Relaxed structures from a DFT study of an adatom of Sb on free-standing monolayer 2H-WS2

They can include metastable forms and reference structures, such as a clean host or a free molecule. Learned potentials proposed many of the starting structures, and made any amorphous part.

A slab (S72SbW36, charge +2, net moment 1 μB), relaxed in r2SCAN+rVV10:
109
Lattice="19.0199 0 0 -9.5099 16.4717 0 0 0 19" pbc="T T F"
S 9.514 1.831 6.944
S 7.93 4.578 6.943
S 11.1 4.578 6.947
S 6.343 7.322 6.944
S 9.515 7.322 6.947
S 4.758 10.067 6.947
S 3.173 12.812 6.948
S 1.587 15.558 6.947
S -0.005 1.833 7.017
S 3.177 1.834 6.966
S 6.344 1.832 6.953
S 12.683 1.834 6.953
S 15.852 1.839 6.972
S -1.591 4.562 6.985
S 1.586 4.572 6.974
S 4.759 4.577 6.953
S 14.267 4.576 6.964
S -3.171 7.317 6.964
S -0.004 7.308 6.967
S 3.17 7.319 6.953
S 12.682 7.321 6.955
S -4.759 10.066 6.964
S -1.59 10.063 6.958
S 1.583 10.062 6.95
S 7.931 10.066 6.953
S 11.097 10.067 6.964
S -6.354 12.812 6.985
S -3.182 12.813 6.967
S -0.004 12.81 6.95
S 6.348 12.813 6.958
S 9.52 12.808 6.973
S -7.925 15.55 7.017
S -4.757 15.558 6.974
S -1.586 15.556 6.953
S 4.761 15.562 6.958
S 7.93 15.559 6.974
W 3.198 0.027 8.548
W 6.349 0.004 8.524
W 9.513 0.002 8.511
W 12.677 0.002 8.516
W 15.845 0.007 8.535
W 7.933 2.75 8.51
W 11.094 2.748 8.512
W 14.253 2.749 8.532
W 1.622 2.755 8.548
W 4.775 2.756 8.525
W 0.001 5.485 8.542
W 3.179 5.496 8.524
W 6.348 5.495 8.51
W 9.513 5.492 8.51
W 12.677 5.492 8.52
W 15.844 5.494 8.537
W -1.587 8.235 8.526
W 1.587 8.235 8.519
W 4.759 8.237 8.511
W 7.928 8.232 8.512
W 11.095 8.232 8.52
W 14.262 8.234 8.525
W -3.171 10.979 8.526
W 0 10.98 8.515
W 3.171 10.98 8.51
W 6.341 10.977 8.516
W 9.508 10.968 8.532
W 12.681 10.973 8.537
W -4.759 13.729 8.542
W -1.584 13.727 8.519
W 1.585 13.727 8.51
W 4.754 13.725 8.517
W 7.929 13.717 8.535
W 9.49 16.459 8.547
W 17.399 2.75 8.565
W 11.081 13.692 8.565
S 6.363 1.839 10.084
S 9.513 1.832 10.075
S 12.663 1.829 10.083
S 15.812 1.83 10.111
S 0.033 1.864 10.111
S 3.21 1.853 10.108
S -1.599 4.597 10.11
S 1.604 4.598 10.103
S 4.775 4.59 10.084
S 7.932 4.579 10.074
S 11.09 4.576 10.078
S 14.25 4.581 10.094
S -3.174 7.329 10.093
S 0.003 7.328 10.091
S 3.178 7.33 10.081
S 6.344 7.322 10.075
S 9.508 7.315 10.078
S 12.676 7.318 10.087
S 11.093 10.05 10.094
S -4.749 10.058 10.093
S -1.581 10.068 10.086
S 1.587 10.069 10.078
S 4.753 10.064 10.075
S 7.916 10.051 10.083
S -6.328 12.788 10.11
S -3.161 12.809 10.091
S 0.004 12.811 10.078
S 3.167 12.809 10.075
S 6.33 12.8 10.084
S 9.491 12.778 10.111
S 7.89 15.536 10.102
S -7.878 15.567 10.111
S -4.725 15.561 10.103
S -1.572 15.558 10.081
S 1.583 15.555 10.075
S 4.741 15.553 10.084
Sb 0.656 0.378 12.057

A slab (S72SbW36, net moment 1 μB), relaxed in r2SCAN+rVV10:
109
Lattice="19.0199 0 0 -9.5099 16.4717 0 0 0 19" pbc="T T F"
S 0.002 1.836 6.744
S 15.849 1.839 6.738
S 6.34 7.32 6.749
S 9.511 7.32 6.749
S 4.753 10.063 6.749
S 7.926 10.065 6.747
S 11.099 10.064 6.749
S 6.332 12.803 6.734
S 9.521 12.803 6.732
S -7.919 15.556 6.747
S 4.747 15.556 6.743
S 3.17 1.829 6.753
S 6.341 1.83 6.752
S 9.51 1.83 6.751
S 12.681 1.83 6.751
S -1.584 4.574 6.755
S 1.586 4.578 6.752
S 4.755 4.575 6.751
S 7.926 4.575 6.751
S 11.096 4.575 6.75
S 14.266 4.578 6.75
S -3.168 7.321 6.753
S 0 7.321 6.754
S 3.17 7.321 6.752
S 12.682 7.321 6.752
S -4.753 10.066 6.753
S -1.584 10.066 6.755
S 1.584 10.066 6.753
S -6.339 12.812 6.754
S -3.169 12.811 6.755
S 0 12.811 6.754
S 3.17 12.812 6.752
S -4.752 15.556 6.753
S -1.584 15.556 6.754
S 1.583 15.556 6.751
S 7.928 15.561 6.763
W 0.019 0.016 8.312
W 6.341 0 8.316
W 9.51 0 8.315
W 15.831 0.021 8.302
W 1.582 2.748 8.313
W 4.756 2.746 8.314
W 7.926 2.745 8.314
W 11.095 2.746 8.313
W 14.27 2.747 8.311
W 17.434 2.739 8.315
W -3.17 5.49 8.315
W 0.002 5.49 8.316
W 3.171 5.49 8.315
W 6.341 5.49 8.313
W 9.511 5.49 8.313
W 12.68 5.49 8.314
W -4.754 8.236 8.316
W -1.584 8.235 8.317
W 1.586 8.236 8.316
W 4.756 8.235 8.313
W 7.926 8.235 8.311
W 11.095 8.235 8.313
W -6.34 10.98 8.314
W -3.17 10.981 8.317
W 0.001 10.981 8.317
W 3.171 10.98 8.314
W 6.339 10.981 8.308
W 9.513 10.983 8.308
W -4.754 13.727 8.317
W -1.584 13.726 8.317
W 1.585 13.727 8.315
W 4.763 13.728 8.308
W 7.929 13.695 8.287
W 11.088 13.726 8.311
W -6.337 16.468 8.315
W 3.169 16.47 8.312
S 0.002 1.832 9.881
S 3.17 1.83 9.876
S 6.341 1.831 9.878
S 9.511 1.831 9.877
S 12.681 1.83 9.874
S 15.849 1.827 9.879
S -1.585 4.572 9.878
S 1.587 4.576 9.878
S 4.756 4.576 9.877
S 7.926 4.576 9.876
S 11.095 4.575 9.876
S 14.265 4.575 9.877
S -3.17 7.32 9.879
S 0.001 7.32 9.879
S 3.172 7.321 9.877
S 6.342 7.321 9.875
S 9.51 7.321 9.875
S 12.679 7.32 9.877
S -4.756 10.066 9.879
S -1.584 10.066 9.88
S 1.587 10.066 9.879
S 4.758 10.066 9.875
S 7.926 10.067 9.871
S 11.093 10.067 9.874
S -6.345 12.812 9.875
S -3.17 12.811 9.88
S 0.002 12.811 9.88
S 3.177 12.813 9.873
S 6.35 12.812 9.87
S 9.501 12.813 9.872
S -7.922 15.557 9.879
S -4.753 15.557 9.879
S -1.584 15.557 9.879
S 1.585 15.557 9.878
S 4.756 15.56 9.875
S 7.923 15.552 9.853
Sb 7.968 15.592 12.268

A slab (S72SbW36, charge +1, net moment 2 μB), relaxed in r2SCAN+rVV10:
109
Lattice="19.0199 0 0 -9.5099 16.4717 0 0 0 19" pbc="T T F"
S 0.006 1.836 6.728
S 3.173 1.831 6.73
S 6.341 1.831 6.726
S 9.509 1.831 6.725
S 12.678 1.831 6.729
S 15.846 1.837 6.727
S -1.585 4.574 6.73
S 1.588 4.577 6.728
S 4.756 4.575 6.726
S 7.925 4.575 6.725
S 11.094 4.575 6.725
S 14.263 4.577 6.727
S -3.17 7.32 6.725
S 0.001 7.32 6.726
S 3.171 7.32 6.726
S 6.341 7.319 6.726
S 9.509 7.319 6.726
S 12.679 7.32 6.726
S -4.755 10.066 6.726
S -1.585 10.066 6.725
S 1.586 10.066 6.726
S 4.755 10.063 6.728
S 7.925 10.063 6.73
S 11.095 10.062 6.728
S -6.34 12.811 6.73
S -3.17 12.812 6.726
S 0.001 12.812 6.726
S 3.171 12.812 6.729
S 6.338 12.803 6.726
S 9.514 12.802 6.727
S -7.916 15.557 6.728
S -4.752 15.558 6.728
S -1.585 15.557 6.726
S 1.583 15.558 6.727
S 4.748 15.558 6.727
S 7.926 15.556 6.755
W 0.031 0.017 8.293
W 3.177 0.001 8.295
W 6.342 0.002 8.29
W 9.509 0.002 8.29
W 12.674 0.001 8.294
W 15.821 0.017 8.291
W -1.585 2.744 8.294
W 4.759 2.747 8.291
W 7.925 2.746 8.289
W 11.092 2.747 8.29
W 1.59 2.75 8.295
W 14.261 2.75 8.293
W -3.172 5.491 8.29
W 0.002 5.491 8.291
W 3.173 5.491 8.29
W 6.341 5.49 8.289
W 9.509 5.489 8.289
W 12.677 5.491 8.289
W -4.755 8.235 8.289
W -1.585 8.235 8.288
W 1.586 8.236 8.289
W 4.756 8.233 8.29
W 7.925 8.231 8.291
W 11.094 8.232 8.29
W -6.34 10.979 8.291
W -3.17 10.981 8.289
W 0.001 10.981 8.288
W 3.17 10.979 8.29
W 6.338 10.975 8.294
W 9.513 10.974 8.294
W -7.925 13.726 8.294
W -4.753 13.727 8.291
W -1.584 13.727 8.289
W 1.584 13.728 8.29
W 4.757 13.727 8.293
W 7.926 13.691 8.291
S 7.925 15.555 9.795
S 0.007 1.843 9.86
S 3.178 1.834 9.857
S 6.343 1.831 9.854
S 9.508 1.831 9.853
S 12.674 1.834 9.855
S 15.844 1.842 9.859
S -1.585 4.579 9.854
S 1.588 4.582 9.855
S 4.758 4.577 9.854
S 7.925 4.575 9.853
S 11.093 4.576 9.853
S 14.261 4.581 9.854
S -3.17 7.322 9.852
S 0 7.322 9.853
S 3.17 7.321 9.853
S 6.34 7.317 9.854
S 9.51 7.317 9.854
S 12.68 7.32 9.853
S -4.753 10.065 9.853
S -1.584 10.066 9.851
S 1.584 10.066 9.852
S 4.751 10.06 9.855
S 7.925 10.058 9.856
S 11.099 10.059 9.855
S -6.336 12.809 9.854
S -3.168 12.81 9.853
S 0 12.811 9.852
S 3.168 12.81 9.853
S 6.333 12.8 9.859
S 9.518 12.799 9.86
S -7.91 15.555 9.86
S -4.747 15.556 9.855
S -1.584 15.556 9.853
S 1.579 15.557 9.854
S 4.743 15.555 9.859
Sb 7.924 15.554 12.275

A slab (S72SbW36, charge +1, net moment 2 μB), relaxed in HSE06:
109
Lattice="18.9535 0 0 -9.4768 16.4142 0 0 0 19" pbc="T T F"
S 0.005 1.827 6.724
S 3.16 1.824 6.721
S 6.318 1.825 6.715
S 9.477 1.825 6.715
S 12.635 1.824 6.721
S 15.791 1.827 6.724
S -1.579 4.557 6.722
S 1.581 4.56 6.718
S 4.739 4.559 6.715
S 7.898 4.559 6.713
S 11.056 4.559 6.715
S 14.214 4.56 6.718
S -3.159 7.294 6.715
S 0.001 7.294 6.715
S 3.16 7.295 6.715
S 6.319 7.294 6.715
S 9.476 7.294 6.715
S 12.635 7.295 6.715
S -4.739 10.031 6.715
S -1.579 10.031 6.714
S 1.581 10.031 6.715
S 4.739 10.029 6.718
S 7.898 10.03 6.721
S 11.056 10.029 6.718
S -6.32 12.768 6.721
S -3.159 12.767 6.715
S 0.001 12.767 6.715
S 3.161 12.768 6.721
S 6.317 12.761 6.723
S 9.478 12.761 6.724
S -7.892 15.504 6.724
S -4.737 15.504 6.718
S -1.579 15.503 6.715
S 1.578 15.504 6.718
S 4.733 15.504 6.724
S 7.898 15.502 6.756
W 0.028 0.016 8.288
W 3.166 0.001 8.282
W 6.32 0.002 8.275
W 9.475 0.002 8.274
W 12.629 0.001 8.282
W 15.767 0.016 8.288
W -1.579 2.735 8.284
W 1.584 2.741 8.282
W 4.742 2.737 8.276
W 7.898 2.736 8.273
W 11.053 2.737 8.276
W 14.211 2.741 8.282
W -3.16 5.473 8.276
W 0.002 5.473 8.276
W 3.162 5.472 8.275
W 6.319 5.471 8.273
W 9.476 5.471 8.273
W 12.633 5.472 8.275
W -4.739 8.207 8.273
W -1.579 8.207 8.273
W 1.58 8.207 8.273
W 4.739 8.204 8.274
W 7.898 8.204 8.276
W 11.056 8.204 8.274
W -6.317 10.941 8.276
W -3.159 10.943 8.273
W 0 10.943 8.272
W 3.159 10.941 8.276
W 6.315 10.936 8.282
W 9.48 10.936 8.282
W 7.897 13.646 8.288
W -7.897 13.678 8.284
W -4.736 13.679 8.276
W -1.579 13.679 8.273
W 1.578 13.679 8.276
W 4.739 13.678 8.284
S 0.008 1.84 9.845
S 3.167 1.828 9.838
S 6.321 1.825 9.833
S 9.474 1.825 9.833
S 12.628 1.828 9.838
S 15.787 1.84 9.845
S -1.579 4.566 9.836
S 1.584 4.568 9.836
S 4.741 4.561 9.833
S 7.898 4.559 9.832
S 11.054 4.561 9.833
S 14.211 4.568 9.836
S -3.159 7.298 9.832
S 0 7.298 9.832
S 3.159 7.295 9.833
S 6.318 7.292 9.833
S 9.477 7.292 9.833
S 12.636 7.295 9.833
S -4.736 10.03 9.832
S -1.579 10.031 9.831
S 1.577 10.03 9.832
S 4.733 10.023 9.836
S 7.897 10.021 9.838
S 11.062 10.023 9.836
S -6.312 12.763 9.836
S -3.156 12.765 9.832
S -0.002 12.765 9.832
S 3.154 12.763 9.836
S 6.308 12.752 9.845
S 9.487 12.752 9.845
S -7.879 15.501 9.845
S -4.729 15.502 9.836
S -1.579 15.502 9.833
S 1.571 15.502 9.836
S 4.721 15.5 9.845
S 7.897 15.502 9.796
Sb 7.895 15.5 12.287

A slab (S72SbW36, net moment 1 μB), relaxed in HSE06:
109
Lattice="18.9535 0 0 -9.4768 16.4142 0 0 0 19" pbc="T T F"
S 0.001 1.828 6.736
S 3.158 1.823 6.742
S 6.318 1.823 6.74
S 9.477 1.823 6.739
S 12.637 1.823 6.74
S 15.794 1.83 6.732
S -1.579 4.557 6.744
S 1.58 4.561 6.74
S 4.738 4.559 6.739
S 7.898 4.559 6.739
S 11.057 4.559 6.739
S 14.216 4.561 6.74
S -3.158 7.295 6.741
S 0 7.295 6.742
S 3.158 7.295 6.74
S 6.318 7.295 6.738
S 9.477 7.295 6.738
S 12.637 7.295 6.74
S -4.737 10.031 6.741
S -1.579 10.031 6.742
S 1.579 10.031 6.741
S 4.737 10.029 6.739
S 7.898 10.031 6.737
S 11.059 10.029 6.738
S -6.318 12.768 6.742
S -3.159 12.766 6.742
S 0 12.766 6.742
S 3.159 12.767 6.742
S 6.31 12.759 6.727
S 9.485 12.76 6.726
S -7.893 15.502 6.739
S -4.737 15.502 6.741
S -1.579 15.501 6.741
S 1.578 15.501 6.74
S 4.733 15.502 6.736
S 7.899 15.507 6.756
W 0.017 0.015 8.301
W 6.319 0 8.299
W 9.477 0 8.299
W 15.778 0.017 8.293
W 1.577 2.738 8.298
W 4.739 2.736 8.298
W 7.898 2.735 8.297
W 11.056 2.736 8.297
W 14.219 2.737 8.297
W 17.373 2.73 8.301
W -3.16 5.471 8.299
W 0.001 5.471 8.3
W 3.16 5.471 8.298
W 6.318 5.471 8.297
W 9.477 5.471 8.296
W 12.635 5.471 8.297
W -4.738 8.207 8.299
W -1.579 8.207 8.3
W 1.58 8.207 8.299
W 4.739 8.207 8.297
W 7.898 8.206 8.296
W 11.056 8.207 8.297
W -6.318 10.942 8.298
W -3.159 10.943 8.3
W 0.001 10.943 8.3
W 3.16 10.942 8.298
W 6.317 10.943 8.295
W 9.479 10.944 8.295
W -4.738 13.679 8.3
W -1.579 13.678 8.3
W 1.579 13.679 8.3
W 4.745 13.679 8.295
W 7.9 13.651 8.278
W 11.05 13.678 8.297
W -6.315 16.412 8.299
W 3.157 16.412 8.298
S 7.895 15.498 9.841
S 0.002 1.827 9.863
S 3.16 1.824 9.856
S 6.318 1.825 9.856
S 9.477 1.825 9.856
S 12.636 1.824 9.855
S 15.793 1.823 9.861
S -1.58 4.557 9.858
S 1.581 4.561 9.858
S 4.74 4.56 9.856
S 7.898 4.56 9.855
S 11.056 4.56 9.855
S 14.214 4.56 9.856
S -3.159 7.295 9.858
S 0.001 7.295 9.858
S 3.16 7.295 9.856
S 6.319 7.295 9.855
S 9.476 7.295 9.855
S 12.635 7.295 9.856
S -4.739 10.031 9.857
S -1.579 10.031 9.858
S 1.581 10.031 9.858
S 4.74 10.031 9.855
S 7.898 10.031 9.853
S 11.055 10.031 9.855
S -6.322 12.767 9.855
S -3.159 12.766 9.859
S 0.001 12.766 9.859
S 3.164 12.768 9.854
S 6.326 12.767 9.854
S 9.469 12.768 9.855
S -7.893 15.502 9.86
S -4.736 15.502 9.858
S -1.579 15.503 9.857
S 1.578 15.502 9.858
S 4.737 15.504 9.857
Sb 7.918 15.547 12.274

A slab (S72SbW36, charge +2, net moment 1 μB), relaxed in HSE06:
109
Lattice="18.9535 0 0 -9.4768 16.4142 0 0 0 19" pbc="T T F"
S 0.003 1.826 6.705
S 3.16 1.821 6.697
S 6.314 1.823 6.687
S 9.478 1.827 6.688
S 12.64 1.821 6.695
S 15.79 1.822 6.704
S -1.577 4.552 6.696
S 1.577 4.556 6.692
S 4.739 4.562 6.688
S 7.9 4.557 6.685
S 11.053 4.557 6.688
S 14.215 4.56 6.693
S -3.162 7.292 6.687
S 0.001 7.296 6.688
S 3.163 7.292 6.687
S 6.316 7.294 6.688
S 9.477 7.298 6.687
S 12.638 7.293 6.687
S -4.739 10.035 6.687
S -1.577 10.029 6.686
S 1.579 10.031 6.688
S 4.741 10.034 6.692
S 7.9 10.03 6.697
S 11.051 10.03 6.692
S -6.32 12.767 6.698
S -3.163 12.767 6.687
S 0.002 12.771 6.687
S 3.166 12.767 6.696
S 6.317 12.764 6.705
S 9.476 12.767 6.703
S -7.899 15.504 6.703
S -4.739 15.507 6.693
S -1.577 15.501 6.687
S 1.578 15.503 6.693
S 4.738 15.507 6.703
S 7.899 15.501 6.741
W 6.324 0 8.249
W 9.474 0.006 8.248
W 7.893 2.734 8.246
W 3.156 5.47 8.249
W 6.324 5.469 8.246
W 9.476 5.476 8.246
W 12.63 5.47 8.249
W -4.739 8.212 8.247
W -1.584 8.204 8.246
W 1.585 8.204 8.247
W 4.738 8.21 8.249
W 11.06 8.203 8.248
W -3.154 10.941 8.246
W -0.001 10.949 8.246
W -1.583 13.676 8.247
W 0.026 0.017 8.274
W 12.628 -0.001 8.259
W 15.772 0.013 8.273
W 1.587 2.74 8.26
W 4.741 2.741 8.25
W 11.059 2.734 8.25
W 14.211 2.743 8.259
W 17.371 2.734 8.264
W -3.155 5.471 8.251
W 0.001 5.475 8.251
W 7.894 8.201 8.25
W 3.156 10.939 8.251
W 6.318 10.935 8.259
W 9.48 10.942 8.259
W 12.632 10.937 8.251
W 7.896 13.647 8.273
W -7.896 13.678 8.264
W -4.736 13.684 8.251
W 1.582 13.676 8.251
W 4.738 13.683 8.264
W -6.315 16.412 8.259
S 0.009 1.844 9.826
S 3.171 1.827 9.816
S 6.318 1.824 9.809
S 9.474 1.828 9.808
S 12.629 1.827 9.817
S 15.784 1.84 9.827
S -1.577 4.566 9.815
S 1.581 4.567 9.813
S 4.742 4.565 9.808
S 7.9 4.557 9.806
S 11.051 4.56 9.808
S 14.212 4.571 9.812
S -3.162 7.297 9.808
S 0.001 7.301 9.807
S 3.161 7.293 9.808
S 6.314 7.291 9.808
S 9.478 7.295 9.808
S 12.639 7.293 9.807
S -4.735 10.032 9.807
S -1.577 10.029 9.805
S 1.574 10.028 9.806
S 4.733 10.026 9.813
S 7.9 10.018 9.815
S 11.059 10.021 9.813
S 6.304 12.75 9.826
S -6.308 12.76 9.813
S -3.159 12.764 9.808
S -0.002 12.768 9.808
S 3.154 12.76 9.814
S 9.489 12.753 9.828
S -7.88 15.499 9.828
S -4.728 15.505 9.813
S -1.577 15.499 9.807
S 1.567 15.5 9.811
S 4.72 15.503 9.827
S 7.899 15.5 9.795
Sb 7.906 15.489 12.315

A slab (S72SbW36, charge -1), relaxed in r2SCAN+rVV10:
109
Lattice="19.0199 0 0 -9.5099 16.4717 0 0 0 19" pbc="T T F"
S 0.002 1.843 6.75
S 3.168 1.828 6.776
S 6.341 1.829 6.779
S 9.511 1.829 6.779
S 12.684 1.828 6.776
S 15.85 1.843 6.751
S -1.584 4.574 6.782
S 1.585 4.579 6.778
S 4.755 4.576 6.779
S 7.926 4.575 6.78
S 11.097 4.576 6.779
S 14.267 4.579 6.778
S -3.168 7.322 6.785
S -0.001 7.322 6.785
S 3.169 7.322 6.783
S 6.34 7.321 6.779
S 9.512 7.321 6.779
S 12.682 7.322 6.784
S -4.753 10.066 6.785
S -1.584 10.066 6.788
S 1.584 10.066 6.785
S 4.752 10.065 6.777
S 7.926 10.069 6.776
S 11.1 10.065 6.778
S -6.341 12.812 6.782
S -3.169 12.809 6.785
S 0 12.809 6.784
S 3.172 12.812 6.781
S 6.33 12.803 6.751
S 9.522 12.803 6.751
S -7.912 15.551 6.75
S -4.751 15.553 6.778
S -1.584 15.554 6.783
S 1.583 15.553 6.777
S 4.744 15.551 6.751
S 7.926 15.556 6.773
W 0.026 0.014 8.306
W 6.339 0 8.342
W 9.513 0 8.342
W 15.826 0.014 8.306
W 1.575 2.744 8.333
W 4.754 2.744 8.339
W 7.926 2.744 8.341
W 11.097 2.744 8.339
W 14.276 2.744 8.333
W 17.436 2.726 8.331
W -3.17 5.489 8.344
W 0.002 5.489 8.344
W 3.17 5.489 8.343
W 6.34 5.491 8.341
W 9.511 5.491 8.341
W 12.682 5.489 8.343
W -4.753 8.236 8.348
W -1.584 8.235 8.349
W 1.585 8.236 8.347
W 4.757 8.237 8.343
W 7.926 8.237 8.339
W 11.095 8.237 8.343
W -6.341 10.981 8.344
W -3.17 10.981 8.349
W 0.001 10.981 8.349
W 3.172 10.98 8.343
W 6.336 10.99 8.333
W 9.515 10.99 8.334
W -4.755 13.728 8.344
W -1.584 13.725 8.347
W 1.586 13.728 8.343
W 4.772 13.736 8.331
W 7.926 13.697 8.307
W 11.079 13.736 8.331
W -6.345 16.463 8.333
W 3.176 16.463 8.333
S -0.002 1.808 9.9
S 3.163 1.826 9.896
S 6.338 1.83 9.903
S 9.513 1.83 9.903
S 12.688 1.825 9.896
S 15.854 1.808 9.9
S -1.584 4.558 9.899
S 1.584 4.569 9.904
S 4.755 4.573 9.903
S 7.926 4.575 9.903
S 11.097 4.573 9.903
S 14.268 4.568 9.904
S -3.169 7.317 9.91
S 0.001 7.317 9.91
S 3.173 7.319 9.906
S 6.342 7.322 9.904
S 9.509 7.322 9.904
S 12.679 7.319 9.906
S -4.757 10.068 9.911
S -1.584 10.066 9.912
S 1.589 10.067 9.91
S 4.76 10.071 9.904
S 7.926 10.075 9.897
S 11.091 10.071 9.904
S -6.354 12.82 9.899
S -3.172 12.813 9.91
S 0.004 12.813 9.91
S 3.185 12.819 9.898
S 6.358 12.824 9.9
S 9.493 12.825 9.901
S -7.944 15.565 9.9
S -4.761 15.558 9.904
S -1.584 15.559 9.906
S 1.592 15.558 9.903
S 4.776 15.564 9.9
S 7.925 15.556 9.911
Sb 7.928 15.558 12.25

A slab (S72SbW36, charge -1, net moment 2 μB), relaxed in r2SCAN+rVV10:
109
Lattice="19.0199 0 0 -9.5099 16.4717 0 0 0 19" pbc="T T F"
S -0.013 1.822 6.569
S 3.166 1.832 6.571
S 6.34 1.828 6.571
S 9.511 1.828 6.571
S 12.684 1.832 6.571
S 15.864 1.822 6.57
S -1.584 4.568 6.581
S 1.585 4.571 6.571
S 4.755 4.575 6.571
S 7.925 4.575 6.569
S 11.096 4.575 6.571
S 14.265 4.571 6.571
S -3.168 7.315 6.577
S -0.002 7.315 6.577
S 3.169 7.321 6.571
S 6.341 7.32 6.569
S 9.51 7.32 6.569
S 12.682 7.321 6.571
S -4.754 10.066 6.575
S -1.585 10.066 6.575
S 1.585 10.066 6.575
S 4.754 10.067 6.571
S 7.925 10.066 6.571
S 11.097 10.067 6.571
S -6.343 12.815 6.577
S -3.169 12.811 6.575
S 0 12.811 6.575
S 3.174 12.815 6.577
S 6.344 12.813 6.571
S 9.506 12.813 6.571
S -7.931 15.56 6.581
S -4.76 15.557 6.577
S -1.585 15.556 6.575
S 1.591 15.557 6.577
S 4.762 15.56 6.581
S 7.926 15.572 6.569
W 3.165 0.007 8.139
W 6.339 0 8.136
W 9.512 0 8.136
W 12.685 0.007 8.139
W 1.573 2.738 8.125
W 4.756 2.745 8.133
W 7.925 2.745 8.134
W 11.095 2.745 8.133
W 14.277 2.738 8.126
W 0.004 5.483 8.139
W 3.171 5.491 8.133
W 6.341 5.491 8.132
W 9.51 5.491 8.132
W 12.68 5.491 8.133
W 15.847 5.483 8.139
W -4.754 8.235 8.136
W -1.585 8.236 8.139
W 1.585 8.235 8.136
W 4.756 8.235 8.133
W 7.925 8.235 8.132
W 11.095 8.235 8.134
W -6.34 10.982 8.136
W -3.169 10.981 8.138
W 0 10.981 8.138
W 3.171 10.982 8.136
W 6.34 10.98 8.133
W 9.511 10.98 8.133
W -4.755 13.726 8.138
W -1.585 13.726 8.138
W 1.585 13.726 8.138
W 4.764 13.727 8.139
W 7.925 13.741 8.125
W 11.087 13.727 8.139
W 15.863 0.006 8.152
W 19.008 0.007 8.152
W 17.436 2.731 8.153
S -0.019 1.818 9.734
S 3.165 1.837 9.699
S 6.339 1.831 9.698
S 9.511 1.831 9.698
S 12.686 1.837 9.699
S 15.87 1.819 9.733
S -1.584 4.575 9.707
S 1.589 4.567 9.699
S 4.756 4.575 9.694
S 7.925 4.577 9.696
S 11.095 4.575 9.694
S 14.262 4.567 9.699
S -3.17 7.316 9.699
S 0.001 7.316 9.699
S 3.171 7.319 9.698
S 6.342 7.32 9.696
S 9.509 7.319 9.696
S 12.68 7.319 9.698
S -4.756 10.065 9.698
S -1.585 10.067 9.702
S 1.587 10.065 9.698
S 4.757 10.066 9.698
S 7.925 10.065 9.694
S 11.094 10.066 9.698
S -6.344 12.813 9.699
S -3.169 12.811 9.702
S 0 12.811 9.702
S 3.175 12.813 9.699
S 6.349 12.812 9.699
S 9.502 12.812 9.699
S -7.924 15.556 9.707
S -4.758 15.559 9.699
S -1.585 15.558 9.698
S 1.589 15.559 9.699
S 4.755 15.556 9.707
S 7.925 15.579 9.734
Sb 17.438 0.912 12.431

A slab (S72SbW36, charge -1), relaxed in HSE06:
109
Lattice="18.9535 0 0 -9.4768 16.4142 0 0 0 19" pbc="T T F"
S 0.001 1.837 6.753
S 3.156 1.822 6.778
S 6.318 1.822 6.781
S 9.477 1.822 6.782
S 12.639 1.822 6.778
S 15.794 1.837 6.753
S -1.579 4.558 6.783
S 1.578 4.563 6.78
S 4.737 4.56 6.782
S 7.897 4.559 6.783
S 11.057 4.56 6.781
S 14.216 4.563 6.78
S -3.158 7.296 6.787
S -0.001 7.296 6.787
S 3.157 7.296 6.786
S 6.317 7.296 6.782
S 9.478 7.296 6.781
S 12.638 7.296 6.785
S -4.736 10.031 6.787
S -1.579 10.031 6.79
S 1.578 10.031 6.787
S 4.735 10.03 6.78
S 7.897 10.034 6.778
S 11.06 10.03 6.78
S -6.319 12.767 6.783
S -3.158 12.765 6.787
S 0 12.765 6.787
S 3.16 12.767 6.784
S 6.306 12.759 6.754
S 9.488 12.759 6.753
S -7.885 15.496 6.753
S -4.736 15.499 6.78
S -1.579 15.5 6.785
S 1.577 15.499 6.78
S 4.726 15.496 6.753
S 7.897 15.502 6.771
W 0.022 0.013 8.303
W 6.316 0 8.34
W 9.479 0 8.34
W 15.772 0.013 8.303
W 1.57 2.734 8.331
W 4.737 2.735 8.337
W 7.897 2.735 8.339
W 11.058 2.735 8.337
W 14.225 2.734 8.331
W 17.374 2.718 8.328
W -3.16 5.47 8.341
W 0.001 5.47 8.341
W 3.158 5.47 8.34
W 6.317 5.472 8.339
W 9.478 5.472 8.339
W 12.637 5.47 8.34
W -4.737 8.208 8.345
W -1.579 8.206 8.347
W 1.579 8.208 8.345
W 4.739 8.209 8.34
W 7.897 8.209 8.337
W 11.056 8.209 8.34
W -6.319 10.943 8.34
W -3.159 10.943 8.346
W 0.001 10.943 8.347
W 3.16 10.943 8.341
W 6.314 10.952 8.331
W 9.481 10.951 8.331
W -4.739 13.68 8.34
W -1.579 13.677 8.345
W 1.58 13.68 8.341
W 4.754 13.688 8.328
W 7.897 13.653 8.303
W 11.041 13.687 8.327
W -6.323 16.407 8.331
W 3.165 16.406 8.331
S -0.004 1.8 9.892
S 3.151 1.819 9.889
S 6.315 1.824 9.896
S 9.48 1.824 9.897
S 12.644 1.819 9.889
S 15.798 1.8 9.892
S -1.579 4.543 9.892
S 1.577 4.552 9.896
S 4.737 4.557 9.897
S 7.897 4.559 9.897
S 11.057 4.557 9.897
S 14.217 4.552 9.896
S -3.159 7.291 9.903
S 0 7.291 9.903
S 3.161 7.294 9.899
S 6.32 7.297 9.897
S 9.475 7.297 9.896
S 12.634 7.294 9.899
S -4.742 10.033 9.902
S -1.579 10.031 9.904
S 1.583 10.033 9.903
S 4.744 10.036 9.896
S 7.898 10.04 9.889
S 11.051 10.036 9.896
S -6.332 12.775 9.891
S -3.162 12.768 9.903
S 0.003 12.768 9.903
S 3.173 12.775 9.892
S 6.336 12.782 9.892
S 9.459 12.781 9.891
S -7.919 15.51 9.891
S -4.745 15.504 9.896
S -1.579 15.504 9.899
S 1.587 15.504 9.896
S 4.76 15.511 9.892
S 7.898 15.502 9.908
Sb 7.903 15.501 12.247
